Relaxed crystal structures

Cs2SnO3 (Cmc21), relaxed in HSE06:
{"group": "Cmc2_1", "cell": {"a": 13.393, "b": 7.563, "c": 6.065}, "sites": [["Cs", "8b", 0.1625, 0.3322, 0], ["Sn", "4a", 0, 0.1502, 0.5238], ["O", "8b", 0.1234, 0.2764, 0.4869], ["O", "4a", 0, 0.0681, 0.8392]]}

K3NaSn2O6 (C2/m), relaxed in HSE06:
{"group": "C2/m", "cell": {"a": 5.66, "b": 9.805, "c": 6.416, "beta": 107.19}, "sites": [["Sn", "4g", 0, 0.167, 0], ["Na", "2b", 0, 0.5, 0], ["K", "2c", 0, 0, 0.5], ["K", "4h", 0, 0.3434, 0.5], ["O", "4i", 0.1892, 0, 0.1823], ["O", "8j", 0.2495, 0.3128, 0.1855]]}

NaCu3Sn2O6 (C2/m), relaxed in HSE06:
{"group": "C2/m", "cell": {"a": 5.613, "b": 9.733, "c": 6.137, "beta": 108.34}, "sites": [["Sn", "4g", 0, 0.1664, 0], ["Na", "2b", 0, 0.5, 0], ["Cu", "2c", 0, 0, 0.5], ["Cu", "4h", 0, 0.3139, 0.5], ["O", "4i", 0.9375, 0, 0.1861], ["O", "8j", 0.8779, 0.3137, 0.1847]]}

HfSnO3 (R-3), relaxed in HSE06:
{"group": "R-3", "cell": {"a": 5.4, "c": 23.151}, "sites": [["Sn", "6c", 0, 0, 0.0945], ["Hf", "6c", 0, 0, 0.3331], ["O", "18f", 0.3439, -0.0003, 0.0474]]}

SnPO4 (C2/c), relaxed in HSE06:
{"group": "C2/c", "cell": {"a": 16.832, "b": 5.267, "c": 8.514, "beta": 113.46}, "sites": [["Sn", "4e", 0, 0.4022, 0.25], ["Sn", "4d", 0.25, 0.25, 0.5], ["P", "8f", 0.1458, 0.7616, 0.2714], ["O", "8f", 0.214, 0.7624, 0.1974], ["O", "8f", 0.0538, 0.7069, 0.1414], ["O", "8f", 0.1644, 0.5439, 0.4057], ["O", "8f", 0.1494, 1.0163, 0.3624]]}

SnPO4 (C2/m), relaxed in HSE06:
{"group": "C2/m", "cell": {"a": 8.177, "b": 5.282, "c": 7.552, "beta": 90.83}, "sites": [["Sn", "2c", 0, 0, 0.5], ["Sn", "2a", 0, 0, 0], ["P", "4i", 0.357, 0, 0.2166], ["O", "4i", 0.2389, 0, 0.0585], ["O", "4i", 0.2824, 0, 0.3972], ["O", "8j", 0.4675, 0.2394, 0.1992]]}

CaPbSn2O6 (Pmc21), relaxed in HSE06:
{"group": "Pmc2_1", "cell": {"a": 8.042, "b": 5.636, "c": 5.7}, "sites": [["Ca", "2a", 0, 0.7437, 0.051], ["Pb", "2b", 0.5, 0.76, 0.9917], ["Sn", "4c", 0.2442, 0.7491, 0.5058], ["O", "2a", 0, 0.8437, 0.4695], ["O", "2b", 0.5, 0.6846, 0.5019], ["O", "4c", 0.195, 0.4592, 0.2921], ["O", "4c", 0.2793, 0.0487, 0.7056]]}

Ba6HfSn5O18 (P-3m1), relaxed in HSE06:
{"group": "P-3m1", "cell": {"a": 5.841, "c": 14.307}, "sites": [["Hf", "1a", 0, 0, 0], ["Sn", "2d", "1/3", "2/3", 0.8331], ["Sn", "2d", "1/3", "2/3", 0.3338], ["Sn", "1b", 0, 0, 0.5], ["Ba", "2c", 0, 0, 0.2516], ["Ba", "2d", "1/3", "2/3", 0.5833], ["Ba", "2d", "1/3", "2/3", 0.0851], ["O", "6i", 0.8327, 0.1673, 0.084], ["O", "6i", 0.4996, 0.5004, 0.2505], ["O", "6i", 0.1666, 0.8334, 0.4169]]}

Sn2GeO4 (P21/c), relaxed in HSE06:
{"group": "P2_1/c", "cell": {"a": 8.331, "b": 4.784, "c": 5.401, "beta": 99.04}, "sites": [["Ge", "2a", 0, 0, 0], ["Sn", "4e", 0.2993, 0.4886, 0.2261], ["O", "4e", 0.0782, 0.2872, 0.2441], ["O", "4e", 0.2095, 0.849, 0.0406]]}

ZrSn2O4 (P21/c), relaxed in HSE06:
{"group": "P2_1/c", "cell": {"a": 8.469, "b": 4.928, "c": 5.853, "beta": 94.2}, "sites": [["Zr", "2a", 0, 0, 0], ["Sn", "4e", 0.3151, 0.5045, 0.2131], ["O", "4e", 0.0939, 0.3061, 0.222], ["O", "4e", 0.2244, 0.8136, 0.0042]]}
